Relaxed point defects in TbH3S3 (P63/m)

Each is one defect in a periodic cell, named by the atoms that it adds and removes. Nearby atoms may have rearranged, and its site needn't be the most stable one. Unless it was free, the lattice is the bulk crystal's, which may come from another functional.

One S vacancy (H36S35Tb12, charge +2), loosely relaxed in r2SCAN:
83
Lattice="7.8346 0 -8.3459 -3.9173 6.7849 -8.3459 3.9173 6.7849 8.3459" pbc="T T T"
H 4.143 8.371 -13.604
H 2.423 5.996 -13.525
H 2.588 7.593 -11.495
H 3.799 5.129 -11.379
H 5.426 7.579 -11.436
H 4.072 8.442 -9.4
S 4.866 9.524 -9.363
S 5.832 4.62 -9.333
H 5.341 5.868 -9.288
S 0.969 6.219 -9.221
H 2.277 6.106 -8.923
H 7.391 2.166 -8.764
S 5.907 2.129 -7.3
S 2.98 3.978 -7.254
Tb 0.035 4.291 -7.279
H 2.64 7.728 -7.251
S 2.043 8.93 -7.252
S 6.897 10.84 -7.292
Tb 3.951 11.315 -7.281
H 7.721 11.899 -7.299
H 6.377 0.878 -7.161
Tb 7.755 4.608 -7.205
H 3.781 5.057 -7.23
S 6.755 7.367 -7.217
H 5.42 7.517 -7.229
H 2.192 6.242 -5.543
S 8.877 2.645 -5.382
H -2.422 5.991 -5.364
S 0.86 6.262 -5.358
S -2.009 4.713 -5.287
Tb 3.912 2.207 -5.219
S 9.008 6.152 -5.226
H 4.054 8.456 -5.167
Tb 7.777 9.117 -5.194
S 4.837 9.547 -5.181
S 1.917 11.391 -5.213
S 5.009 12.963 -5.196
S 0.892 2.676 -5.137
S 5.841 4.573 -5.136
H 5.353 5.823 -5.086
Tb 0.096 9.106 -5.084
S 6.101 2.085 -3.283
Tb 7.978 4.502 -3.156
Tb -0.089 4.562 -3.156
S 6.815 7.335 -3.17
H 5.478 7.46 -3.214
S 2.951 0.537 -3.108
S -1.079 7.391 -3.073
H 2.511 7.695 -3.071
S 9.749 9.03 -3.145
S -0.871 10.824 -3.072
S 6.884 10.86 -3.054
Tb 3.922 11.284 -3.106
H 1.635 0.749 -2.959
S 2.949 3.921 -3.049
S 2.007 8.94 -3.04
H 3.706 5.026 -2.938
S 0.564 2.356 -1.342
Tb 4.337 2.217 -1.213
H 5.329 5.783 -1.183
S 5.949 4.594 -1.097
S 8.948 6.212 -1.061
S 4.852 9.443 -1.063
H 2.384 5.935 -0.979
S 1.055 6.124 -1.005
H 10.285 6.094 -1.022
H 4.016 8.392 -1.041
Tb -0.008 9.041 -0.971
Tb 7.789 9 -1.04
S 1.959 11.422 -0.961
H 1.482 12.679 -0.924
H 1.501 2.754 -0.423
H 3.875 4.57 0.438
S 2.963 3.707 0.946
S 6.758 7.323 1.057
H 5.424 7.472 1.092
H 2.452 7.677 1.119
S 1.975 8.931 1.084
H 2.47 5.826 2.972
H 5.272 5.825 3.176
H 3.957 8.423 3.21
H 2.46 7.807 5.098
H 3.838 5.123 5.261

One S vacancy (H36S35Tb12, charge +1, atomic moments summing to 0.5 μB), loosely relaxed in r2SCAN:
83
Lattice="7.8346 0 -8.3459 -3.9173 6.7849 -8.3459 3.9173 6.7849 8.3459" pbc="T T T"
H 4.095 8.383 -13.609
H 2.433 5.964 -13.531
H 2.671 7.623 -11.508
H 3.819 5.125 -11.374
H 5.429 7.608 -11.439
H 3.988 8.483 -9.394
S 4.848 9.516 -9.36
S 5.827 4.604 -9.33
H 5.337 5.855 -9.293
S 0.987 6.216 -9.212
H 2.291 6.093 -8.909
H 7.385 2.19 -8.79
S 5.914 2.14 -7.295
Tb 0.032 4.283 -7.278
S 6.891 10.824 -7.309
Tb 3.936 11.312 -7.298
H 7.722 11.878 -7.312
H 6.398 0.891 -7.184
S 2.992 3.965 -7.22
Tb 7.749 4.6 -7.199
H 3.781 5.052 -7.221
S 6.751 7.357 -7.216
H 5.417 7.522 -7.227
H 2.715 7.778 -7.215
S 2.059 8.951 -7.219
H 2.188 6.243 -5.547
S 8.857 2.634 -5.381
S -2.018 4.709 -5.29
H -2.457 5.981 -5.35
S 0.858 6.254 -5.348
Tb 3.962 2.204 -5.191
S 9.005 6.137 -5.221
Tb 7.788 9.113 -5.189
S 4.837 9.561 -5.17
S 1.909 11.402 -5.207
S 5.023 12.957 -5.205
S 0.862 2.666 -5.129
S 5.839 4.564 -5.121
H 5.313 5.801 -5.068
H 4.054 8.471 -5.15
Tb 0.122 9.111 -5.098
S 6.131 2.097 -3.303
Tb -0.089 4.559 -3.168
S 6.816 7.346 -3.165
H 5.478 7.469 -3.207
S 2.958 0.546 -3.1
S 2.933 3.928 -3.062
Tb 7.961 4.49 -3.149
S -1.079 7.387 -3.082
H 2.566 7.714 -3.069
S 9.759 9.04 -3.133
S -0.876 10.802 -3.077
Tb 3.924 11.309 -3.098
H 1.627 0.703 -3.005
H 3.644 5.07 -3.018
S 2.02 8.946 -3.046
S 6.895 10.862 -3.047
S 0.592 2.34 -1.343
Tb 4.347 2.233 -1.197
H 5.289 5.769 -1.201
S 5.932 4.587 -1.109
S 8.941 6.21 -1.062
H 4.034 8.392 -1.051
S 4.856 9.455 -1.061
H 2.396 5.958 -1.002
S 1.059 6.108 -1.004
H 10.277 6.083 -1.022
Tb -0.009 9.022 -0.976
Tb 7.795 8.996 -1.03
S 1.954 11.427 -0.971
H 1.477 12.686 -0.932
H 1.536 2.734 -0.434
H 3.874 4.527 0.422
S 2.942 3.696 0.953
S 6.772 7.332 1.076
H 5.438 7.489 1.11
H 2.465 7.68 1.112
S 1.973 8.931 1.076
H 2.466 5.797 2.974
H 5.26 5.833 3.188
H 3.876 8.455 3.194
H 2.469 7.814 5.124
H 3.824 5.108 5.28

One H vacancy (H35S36Tb12, charge -1), relaxed in r2SCAN:
83
Lattice="7.8346 0 -8.3459 -3.9173 6.7849 -8.3459 3.9173 6.7849 8.3459" pbc="T T T"
H 2.409 6.048 -13.564
H 3.862 5.079 -11.529
H 5.422 7.507 -11.493
H 2.508 7.761 -11.511
H 2.44 5.999 -9.524
S 5.84 4.613 -9.386
H 5.331 5.855 -9.398
S 1.114 6.194 -9.449
H 3.996 8.493 -9.367
S 4.841 9.536 -9.391
H 6.43 0.966 -7.287
S 5.885 2.193 -7.286
S 3.016 4.071 -7.298
Tb 7.841 4.503 -7.294
Tb 0.014 4.674 -7.309
H 3.879 5.099 -7.303
S -1.145 7.317 -7.286
S 6.76 7.371 -7.313
H 5.431 7.559 -7.303
H 2.509 7.716 -7.307
S 2.019 8.967 -7.3
S 6.934 10.843 -7.311
Tb 3.927 11.32 -7.317
H 7.765 11.9 -7.31
H -2.451 5.858 -5.354
H 7.867 1.686 -5.299
Tb -0.074 8.895 -5.318
S 1.942 11.418 -5.253
Tb 3.9 2.294 -5.183
S 8.698 2.733 -5.19
S 0.921 2.779 -5.239
S -1.977 4.606 -5.215
S 5.829 4.636 -5.201
H 5.336 5.885 -5.209
S 1.133 6.186 -5.163
S 8.902 6.188 -5.211
H 4.003 8.499 -5.238
Tb 7.846 9.049 -5.239
S 4.848 9.542 -5.228
S 4.995 13.007 -5.219
H 2.458 5.976 -5.08
S 1.97 8.965 -3.163
S -0.933 10.776 -3.167
S 6.932 10.823 -3.155
Tb 3.891 11.311 -3.155
S 2.817 0.559 -3.139
S 5.863 2.191 -3.073
S 2.985 3.983 -3.058
Tb 0.001 4.511 -3.127
Tb 7.816 4.512 -3.111
S -1.081 7.333 -3.119
S 6.765 7.39 -3.132
H 5.437 7.59 -3.127
H 2.517 7.741 -3.092
S 9.815 8.96 -3.146
H 3.822 5.032 -3.023
S 8.922 6.217 -1.052
Tb 0.003 9.058 -1.059
S 4.837 9.578 -1.053
S 1.927 11.402 -1.066
S 0.869 2.725 -1.043
S 5.865 4.654 -1.019
H 5.469 5.938 -1.011
H 2.403 5.979 -1.038
H 10.253 6.04 -1.048
S 1.076 6.186 -1.041
H 4.022 8.512 -1.009
Tb 7.826 9.071 -1.043
H 0.037 1.679 -0.936
Tb 3.83 2.106 -0.919
H 1.457 12.654 -0.917
H 3.829 5.033 1.048
S 6.767 7.41 1.048
H 5.438 7.594 1.037
H 2.415 7.665 1.031
S 1.978 8.936 1.027
S 2.974 3.998 1.056
H 5.437 5.908 3.1
H 2.395 5.986 3.135
H 4.022 8.499 3.079
H 3.823 5.039 5.165
H 5.402 7.506 5.229
H 2.488 7.718 5.223

One interstitial S atom (H36S37Tb12, charge -2), loosely relaxed in r2SCAN:
85
Lattice="7.8346 0 -8.3459 -3.9173 6.7849 -8.3459 3.9173 6.7849 8.3459" pbc="T T T"
H 5.305 5.82 -13.729
H 2.388 6.066 -13.728
H 4.058 8.465 -13.726
H 3.841 5.048 -11.52
H 5.454 7.577 -11.521
H 2.45 7.718 -11.52
H 2.503 5.873 -9.498
H 5.413 6.015 -9.49
H 3.849 8.447 -9.488
S 5.806 4.731 -9.444
S 1.195 6.18 -9.448
S 4.762 9.432 -9.445
S -3.917 6.783 -8.345
H 6.608 1.137 -7.564
H -2.328 7.279 -7.583
H 7.466 11.935 -7.56
S 5.804 2.296 -7.296
S 2.968 4.046 -7.292
Tb 7.757 4.536 -7.325
Tb 0.061 4.591 -7.335
H 3.823 5.081 -7.319
S 6.77 7.327 -7.294
S -0.918 7.405 -7.305
H 5.445 7.545 -7.306
H 2.472 7.722 -7.314
S 2.011 8.983 -7.303
S 6.866 10.662 -7.288
Tb 3.955 11.237 -7.335
S 8.759 2.766 -5.273
S -1.977 4.6 -5.276
S 4.973 12.981 -5.271
Tb 3.884 2.273 -5.223
S 0.905 2.789 -5.177
S 5.83 4.666 -5.2
S 1.127 6.199 -5.2
S 8.888 6.173 -5.172
Tb 7.838 9.004 -5.214
Tb 0.02 9.069 -5.225
S 4.797 9.48 -5.201
S 1.961 11.386 -5.178
H 5.389 5.933 -5.123
H 2.446 5.953 -5.13
H 3.918 8.468 -5.115
S 5.873 2.18 -3.169
H 3.916 5.099 -3.229
S -1.051 7.392 -3.175
H 2.448 7.634 -3.224
H 5.388 7.614 -3.214
S 6.927 10.779 -3.168
S 2.861 0.586 -3.073
S 3.037 4.087 -3.143
Tb -0.002 4.545 -3.125
Tb 7.818 4.506 -3.114
S 6.707 7.371 -3.144
S 2.007 8.901 -3.146
S 9.809 8.97 -3.069
S -0.923 10.799 -3.073
Tb 3.946 11.311 -3.125
S 0.97 2.906 -1.059
S 4.867 9.519 -1.056
S 2.028 11.272 -1.053
Tb 3.877 2.329 -1.023
S 5.821 4.581 -1.042
H 5.361 5.843 -1.029
H 2.394 6.021 -1.039
S 1.069 6.239 -1.05
S 8.752 6.164 -1.042
H 4.01 8.485 -1.029
Tb 0.062 9.035 -1.013
Tb 7.791 8.981 -1.001
H 0.367 1.636 -0.785
H 10.161 6.289 -0.762
H 1.223 12.431 -0.777
S 3.069 4.135 1.097
H 3.983 5.119 1.141
S 6.634 7.387 1.1
H 2.424 7.555 1.145
S 2.033 8.84 1.096
H 5.328 7.699 1.15
H 5.385 5.849 3.173
H 2.383 5.989 3.176
H 3.993 8.519 3.177
H 3.777 5.101 5.377
H 5.445 7.502 5.377
H 2.526 7.75 5.384

One interstitial S atom (H36S37Tb12, charge -1, atomic moments summing to 0.7 μB), loosely relaxed in r2SCAN:
85
Lattice="7.8346 0 -8.3459 -3.9173 6.7849 -8.3459 3.9173 6.7849 8.3459" pbc="T T T"
H 5.319 5.841 -13.689
H 2.389 6.043 -13.678
H 4.079 8.448 -13.702
H 3.847 5.031 -11.501
H 5.451 7.565 -11.523
H 2.467 7.699 -11.501
H 2.495 5.864 -9.494
H 5.416 5.983 -9.461
H 3.871 8.419 -9.484
S 5.827 4.703 -9.435
S 1.19 6.178 -9.43
S 4.76 9.426 -9.44
H -2.258 7.393 -7.49
H 7.437 11.853 -7.454
H 6.537 1.053 -7.389
S 5.843 2.257 -7.343
S 2.997 4.028 -7.299
Tb 0.072 4.593 -7.315
Tb 7.817 4.554 -7.332
H 3.843 5.069 -7.33
S 6.761 7.323 -7.282
S -0.881 7.413 -7.298
H 5.431 7.508 -7.292
H 2.496 7.736 -7.298
S 2.01 8.987 -7.293
S 6.816 10.631 -7.273
Tb 3.913 11.227 -7.319
S 8.771 2.758 -5.287
S -1.977 4.612 -5.275
S 4.971 12.974 -5.279
Tb 3.893 2.243 -5.224
S 0.918 2.794 -5.175
S 5.842 4.616 -5.233
H 5.361 5.868 -5.191
S 1.151 6.221 -5.202
S 8.887 6.176 -5.168
Tb 7.848 8.987 -5.201
Tb 0.011 9.098 -5.216
S 4.78 9.473 -5.185
S 1.946 11.407 -5.162
H 2.467 5.964 -5.132
H 3.897 8.465 -5.104
S 5.887 2.16 -3.182
S 3.054 4.095 -3.16
H 3.938 5.102 -3.24
S -1.052 7.393 -3.176
H 5.369 7.604 -3.213
H 2.475 7.7 -3.154
S 6.917 10.775 -3.169
S 2.861 0.593 -3.066
Tb 7.813 4.471 -3.133
Tb -0.015 4.573 -3.141
S 6.686 7.348 -3.143
S 1.993 8.952 -3.113
S 9.811 8.957 -3.069
S -0.936 10.81 -3.058
Tb 3.947 11.322 -3.129
S 1.019 2.936 -1.073
S 5.825 4.578 -1.053
H 2.404 6.06 -1.053
S 1.075 6.245 -1.063
Tb 3.922 2.345 -1.031
H 5.339 5.829 -1.046
S 8.715 6.154 -1.049
H 3.99 8.499 -1.016
Tb 0.015 9.01 -1.007
Tb 7.763 8.969 -1.028
S 4.836 9.542 -1.048
S 1.991 11.313 -1.004
H 1.294 12.515 -0.954
H 0.396 1.716 -0.891
H 10.092 6.175 -0.855
S 0 -0.001 0.001
S 3.076 4.14 1.094
H 3.964 5.148 1.138
S 6.642 7.392 1.086
H 2.42 7.586 1.116
H 5.337 7.707 1.148
S 2.008 8.865 1.089
H 5.367 5.868 3.155
H 2.384 6.003 3.178
H 3.988 8.537 3.157
H 5.444 7.525 5.332
H 2.514 7.727 5.345
H 3.755 5.12 5.357

One interstitial Tb atom (H36S36Tb13, charge +3), loosely relaxed in r2SCAN:
85
Lattice="7.8346 0 -8.3459 -3.9173 6.7849 -8.3459 3.9173 6.7849 8.3459" pbc="T T T"
H 3.796 5.072 -11.444
H 5.457 7.519 -11.444
H 2.505 7.749 -11.446
S 5.896 4.487 -9.38
S 0.946 6.221 -9.382
S 4.915 9.635 -9.385
H 5.279 5.676 -9.291
H 2.286 6.163 -9.298
H 4.188 8.51 -9.292
Tb -3.915 6.785 -8.345
S 5.994 1.857 -7.319
S 3.013 4.064 -7.344
Tb 0.042 4.497 -7.29
Tb 7.841 4.572 -7.293
H 3.836 5.125 -7.348
S 6.724 7.357 -7.344
S -1.383 7.453 -7.328
H 5.391 7.532 -7.345
H 2.518 7.687 -7.343
S 2.015 8.933 -7.347
S 7.137 11.047 -7.323
Tb 3.88 11.292 -7.288
H 5.624 0.795 -6.503
H -2.117 8.305 -6.513
H 8.231 11.25 -6.492
H 5.254 5.816 -5.303
H 2.415 6.116 -5.302
S 1.078 6.241 -5.251
H 4.083 8.419 -5.298
Tb 3.863 2.365 -5.207
S 0.94 2.774 -5.227
S 8.672 2.77 -5.151
S 5.813 4.595 -5.25
S -1.931 4.677 -5.155
S 8.877 6.209 -5.226
Tb 7.755 8.943 -5.206
Tb 0.113 9.034 -5.211
S 4.864 9.511 -5.243
S 1.941 11.367 -5.227
H 7.772 1.774 -5.084
H -2.334 5.958 -5.09
H 6.331 12.618 -5.075
S 5.02 12.902 -5.147
H 1.504 0.944 -3.264
H 10.182 7.616 -3.265
H 0.068 11.799 -3.256
S 2.816 0.66 -3.196
S 9.768 8.892 -3.195
S -0.836 10.806 -3.19
S 5.896 2.201 -3.116
S 2.973 4.055 -3.104
Tb 7.709 4.537 -3.145
Tb 0.076 4.626 -3.143
S 6.756 7.326 -3.1
S -1.043 7.362 -3.117
S 2.022 8.973 -3.099
S 6.9 10.787 -3.115
Tb 3.967 11.2 -3.136
H 3.753 5.147 -3.047
H 5.42 7.454 -3.042
H 2.575 7.75 -3.042
H -0.393 2.321 -1.86
H 9.936 5.287 -1.854
H 2.21 12.76 -1.841
Tb 3.937 2.283 -1.054
Tb -0.009 8.996 -1.053
Tb 7.789 9.057 -1.051
S 0.696 2.519 -1.022
S 5.821 4.638 -0.998
H 5.316 5.883 -1.003
H 2.444 6.034 -1.003
S 9.212 6.127 -1.017
S 1.112 6.214 -1.004
H 3.996 8.437 -1.001
S 4.824 9.495 -1.006
S 1.844 11.704 -1.017
H 2.553 7.884 0.949
S 2.92 3.941 1.039
H 3.645 5.067 0.951
S 6.889 7.344 1.039
H 5.55 7.401 0.959
S 1.94 9.076 1.036
H 5.333 5.819 3.105
H 2.376 6.05 3.101
H 4.042 8.49 3.101

One interstitial Tb atom (H36S36Tb13, charge +2, atomic moments summing to 0.6 μB), loosely relaxed in r2SCAN:
85
Lattice="7.8346 0 -8.3459 -3.9173 6.7849 -8.3459 3.9173 6.7849 8.3459" pbc="T T T"
H 5.364 5.909 -13.537
H 2.441 5.964 -13.525
H 3.95 8.474 -13.524
H 3.801 5.081 -11.477
H 5.447 7.527 -11.478
H 2.503 7.739 -11.48
S 5.879 4.52 -9.38
S 0.978 6.218 -9.381
S 4.898 9.606 -9.384
H 5.293 5.722 -9.269
H 2.313 6.125 -9.278
H 4.145 8.502 -9.269
S 5.955 1.981 -7.362
S -1.262 7.423 -7.371
S 7.056 10.954 -7.367
S 2.985 4.068 -7.338
Tb 0.03 4.504 -7.286
Tb 7.837 4.548 -7.281
H 3.824 5.117 -7.318
S 6.736 7.337 -7.34
H 5.407 7.535 -7.315
H 2.509 7.7 -7.316
S 2.023 8.952 -7.342
Tb 3.901 11.304 -7.278
H -2.093 8.166 -6.563
H 5.734 0.891 -6.55
H 8.11 11.297 -6.55
H 5.291 5.842 -5.263
H 2.414 6.073 -5.268
H 4.049 8.437 -5.264
Tb 3.875 2.344 -5.223
S 8.698 2.75 -5.176
S 0.926 2.771 -5.215
S 5.813 4.605 -5.232
S -1.963 4.66 -5.178
S 1.081 6.237 -5.233
S 8.887 6.201 -5.212
Tb 0.095 9.038 -5.217
Tb 7.785 8.966 -5.218
S 4.86 9.507 -5.231
S 1.941 11.378 -5.215
S 5.023 12.939 -5.169
S 2.812 0.627 -3.175
S 9.797 8.908 -3.169
S -0.864 10.82 -3.169
S 5.894 2.19 -3.13
S 2.975 4.06 -3.114
Tb 7.739 4.531 -3.131
Tb 0.052 4.6 -3.131
H 3.786 5.13 -3.081
S 6.751 7.33 -3.112
S -1.054 7.368 -3.133
H 5.419 7.495 -3.076
H 2.541 7.725 -3.082
S 2.021 8.963 -3.114
S 6.908 10.795 -3.13
Tb 3.96 11.224 -3.12
H -0.279 2.273 -1.796
H 9.925 5.41 -1.788
H 2.102 12.676 -1.794
Tb 3.935 2.266 -1.07
Tb 0.003 9.019 -1.064
Tb 7.808 9.059 -1.061
S 0.776 2.615 -0.98
S 5.812 4.616 -1.003
H 5.325 5.868 -1.028
H 2.426 6.032 -1.031
S 9.094 6.147 -0.974
S 1.097 6.231 -1.006
H 4.01 8.448 -1.028
S 4.849 9.497 -1.007
S 1.88 11.586 -0.983
H 3.688 5.068 0.924
H 5.521 7.442 0.935
H 2.537 7.843 0.923
S 2.936 3.962 1.038
S 6.857 7.348 1.038
S 1.953 9.047 1.034
H 5.332 5.829 3.136
H 2.386 6.042 3.134
H 4.034 8.484 3.132
H 3.885 5.095 5.181
H 5.394 7.6 5.182
H 2.475 7.661 5.187
Tb 3.917 6.784 8.344

One interstitial H atom (H37S36Tb12, charge +1), loosely relaxed in r2SCAN:
85
Lattice="7.8346 0 -8.3459 -3.9173 6.7849 -8.3459 3.9173 6.7849 8.3459" pbc="T T T"
H 5.325 5.854 -13.594
H 2.435 5.985 -13.604
H 3.972 8.526 -13.489
H 3.827 5.121 -11.475
H 5.454 7.464 -11.481
H 2.334 7.61 -11.535
H 3.74 8.957 -10.32
S 5.868 4.632 -9.366
H 5.352 5.873 -9.359
H 2.391 6.051 -9.363
S 1.055 6.189 -9.37
S 4.726 9.265 -9.373
H 3.75 9.017 -8.397
H 7.641 11.821 -7.565
H 6.432 0.959 -7.252
S 5.918 2.199 -7.261
S 3.025 4.064 -7.278
Tb 0.017 4.521 -7.282
Tb 7.861 4.519 -7.282
H 3.861 5.115 -7.284
S 6.817 7.35 -7.257
S -1.092 7.372 -7.261
S 1.985 8.895 -7.306
S 6.853 10.754 -7.348
H 5.483 7.493 -7.216
H -2.417 7.593 -7.245
H 2.366 7.608 -7.217
Tb 3.929 11.469 -7.233
Tb 3.913 2.307 -5.183
S 0.938 2.759 -5.204
S -1.998 4.614 -5.226
S 5.87 4.641 -5.171
H 5.341 5.876 -5.165
H 2.414 6 -5.206
S 1.085 6.196 -5.203
S 8.975 6.238 -5.212
H 3.983 8.522 -5.238
Tb -0.006 9.04 -5.184
Tb 7.868 9.078 -5.207
S 4.836 9.56 -5.248
S 1.925 11.4 -5.189
S 5.033 13.016 -5.174
S 8.746 2.776 -5.138
Tb 7.865 4.684 -3.151
S 2.844 0.579 -3.134
S 5.897 2.117 -3.068
S 3.01 4.042 -3.093
Tb 0.011 4.53 -3.123
H 3.846 5.093 -3.072
S -1.045 7.343 -3.116
S 6.788 7.405 -3.113
H 5.451 7.527 -3.126
H 2.5 7.682 -3.137
S 2.023 8.938 -3.126
S 9.84 8.98 -3.114
S 6.93 10.837 -3.116
Tb 3.94 11.301 -3.108
S -0.967 10.756 -3.042
H -0.168 11.818 -2.845
H 0.083 1.688 -1.017
Tb 3.868 2.226 -1.015
S 0.915 2.741 -1.029
S 5.909 4.591 -1.019
H 5.403 5.835 -1.021
H 2.446 6.027 -1.012
H 10.275 6.063 -1.017
S 1.114 6.192 -1.023
S 8.944 6.239 -1.013
H 4.057 8.462 -1.018
Tb 0.115 8.977 -1.023
Tb 7.861 9.097 -1.015
S 4.866 9.534 -1.029
S 1.949 11.383 -1.032
H 1.443 12.628 -1.035
S 3.006 4.02 1.072
H 3.83 5.08 1.073
S 6.776 7.393 1.073
H 5.439 7.514 1.079
H 2.518 7.698 1.083
S 2.036 8.952 1.062
H 4.052 8.468 3.147
H 5.313 5.849 3.178
H 2.461 6.005 3.212
H 5.432 7.555 5.183
H 2.523 7.741 5.235

One interstitial H atom (H37S36Tb12, charge -1), relaxed in r2SCAN:
85
Lattice="7.8346 0 -8.3459 -3.9173 6.7849 -8.3459 3.9173 6.7849 8.3459" pbc="T T T"
H 2.419 6.031 -13.562
H 3.853 5.087 -11.507
H 2.511 7.748 -11.451
H 5.444 7.56 -11.448
S 5.891 4.675 -9.382
H 2.45 6.05 -9.373
S 1.12 6.242 -9.381
S 4.8 9.548 -9.37
H 5.408 5.927 -9.306
H 3.947 8.516 -9.29
H 6.338 0.89 -7.322
S 5.923 2.168 -7.32
S 3.016 3.99 -7.315
Tb 0.053 4.545 -7.313
Tb 7.911 4.762 -7.308
H 3.858 5.032 -7.313
H 3.842 6.865 -7.256
H 4.592 7.011 -7.268
S -1.06 7.444 -7.305
S 6.856 7.385 -7.284
H -2.39 7.632 -7.317
H 2.441 7.864 -7.29
S 1.918 9.097 -7.289
S 6.925 10.834 -7.291
Tb 3.917 11.335 -7.3
H 7.766 11.88 -7.303
H 7.962 1.763 -5.286
H 5.401 5.894 -5.288
H 3.959 8.529 -5.282
Tb 7.85 8.975 -5.307
Tb 3.956 2.269 -5.238
S 0.945 2.766 -5.204
S 8.779 2.828 -5.238
S 5.899 4.647 -5.243
S -1.948 4.661 -5.246
H -2.406 5.924 -5.249
H 2.438 6.079 -5.248
S 1.107 6.257 -5.246
Tb -0.024 9.124 -5.191
S 4.805 9.567 -5.218
S 1.919 11.497 -5.184
S 5.008 13.009 -5.213
S 9.043 6.231 -5.127
S 3.039 4.067 -3.188
Tb 0.016 4.574 -3.152
H 3.881 5.113 -3.199
H 5.473 7.569 -3.174
H 2.537 7.81 -3.202
S 6.937 10.818 -3.158
S 2.875 0.627 -3.108
H 1.545 0.812 -3.114
S 5.922 2.206 -3.139
Tb 7.861 4.541 -3.126
S -1.058 7.393 -3.134
S 6.802 7.378 -3.148
S 1.979 9.027 -3.113
S 9.852 9.013 -3.137
Tb 3.93 11.335 -3.126
S -0.915 10.805 -3.038
H 2.512 6.035 -1.219
S 5.848 4.68 -1.072
H 5.359 5.93 -1.108
S 1.189 6.247 -1.138
H 4.003 8.512 -1.068
Tb 7.867 9.066 -1.061
S 4.859 9.546 -1.077
H 0.138 1.784 -0.999
Tb 3.91 2.342 -1.046
S 0.954 2.849 -1.045
H 10.258 6.023 -1.032
S 8.93 6.222 -1.041
S 1.969 11.451 -1.019
H 1.528 12.72 -1.004
Tb 0.001 8.962 -0.928
S 3.025 4.137 1.044
H 3.891 5.162 1.047
S 6.778 7.38 1.026
H 5.448 7.564 1.039
H 2.579 7.759 1.05
S 2.099 9.013 1.045
H 4 8.521 3.144
H 5.37 5.971 3.162
H 2.527 5.99 3.301
H 3.819 5.086 5.314
H 2.57 7.791 5.265

S in place of one Tb atom (H36S37Tb11, charge +1), loosely relaxed in r2SCAN:
84
Lattice="7.8346 0 -8.3459 -3.9173 6.7849 -8.3459 3.9173 6.7849 8.3459" pbc="T T T"
H 2.401 6.161 -13.493
H 2.461 7.744 -11.613
H 5.388 7.499 -11.461
H 3.955 5.084 -11.386
H 4.004 8.544 -9.468
S 4.835 9.598 -9.524
H 2.454 5.993 -9.429
S 1.129 6.201 -9.361
S 5.853 4.554 -9.149
H 5.797 5.793 -8.541
S 7.19 3.748 -7.355
H 6.908 1.125 -7.326
S 5.921 2.039 -7.325
S 2.964 3.911 -7.298
Tb -0.008 4.471 -7.297
H 3.689 5.039 -7.293
S -0.975 7.324 -7.301
S 6.481 7.522 -7.314
H -2.29 7.592 -7.269
H 2.709 7.708 -7.285
H 5.312 8.184 -7.309
S 2.144 8.927 -7.271
S 6.924 10.844 -7.329
Tb 3.983 11.291 -7.327
H 7.717 11.927 -7.349
H 5.729 5.758 -5.995
S 8.626 2.763 -5.446
S 5.846 4.519 -5.418
H -2.47 5.861 -5.304
Tb 7.843 9.051 -5.274
S 4.986 13.073 -5.282
S -1.97 4.618 -5.223
S 1.121 6.148 -5.223
Tb 0.115 9.011 -5.23
S 1.999 11.407 -5.19
H 7.788 1.76 -5.124
Tb 3.753 2.22 -5.099
S 0.865 2.702 -5.141
H 2.45 5.964 -5.144
S 8.886 6.341 -5.102
H 4.056 8.577 -5.122
S 4.878 9.639 -5.134
H 5.381 7.452 -3.278
S 5.879 2.203 -3.185
Tb 7.907 4.596 -3.239
S -1.113 7.342 -3.152
S 6.716 7.325 -3.223
S -0.959 10.78 -3.21
Tb 0.003 4.592 -3.094
H 10.291 7.824 -3.061
S 2 8.958 -3.141
S 9.765 9.06 -3.051
S 6.962 10.883 -3.14
Tb 3.912 11.374 -3.098
S 2.791 0.624 -2.992
S 2.961 3.992 -3.025
H 2.444 7.693 -3.038
H 3.695 5.115 -2.941
H 3.988 8.441 -1.172
Tb 7.664 8.987 -1.153
H 0.041 1.731 -1.1
S 5.929 4.61 -1.108
H 10.258 6.138 -1.129
S 0.954 6.249 -1.112
Tb -0.018 9.024 -1.053
S 4.812 9.499 -1.094
Tb 4.063 2.261 -0.959
H 5.309 5.798 -1.025
S 8.924 6.263 -1.023
S 1.924 11.389 -1.041
H 1.449 12.644 -1.001
S 0.798 2.816 -0.844
H 2.139 5.881 -0.591
H 5.437 7.636 1.023
H 2.475 7.675 1.038
S 1.991 8.927 1.01
S 3.213 4.025 1.066
H 4.311 4.797 1.082
S 6.753 7.36 1.051
H 2.125 5.891 2.565
H 5.327 5.828 3.12
H 3.979 8.409 3.235
H 3.724 5.076 4.922
H 5.373 7.551 5.302
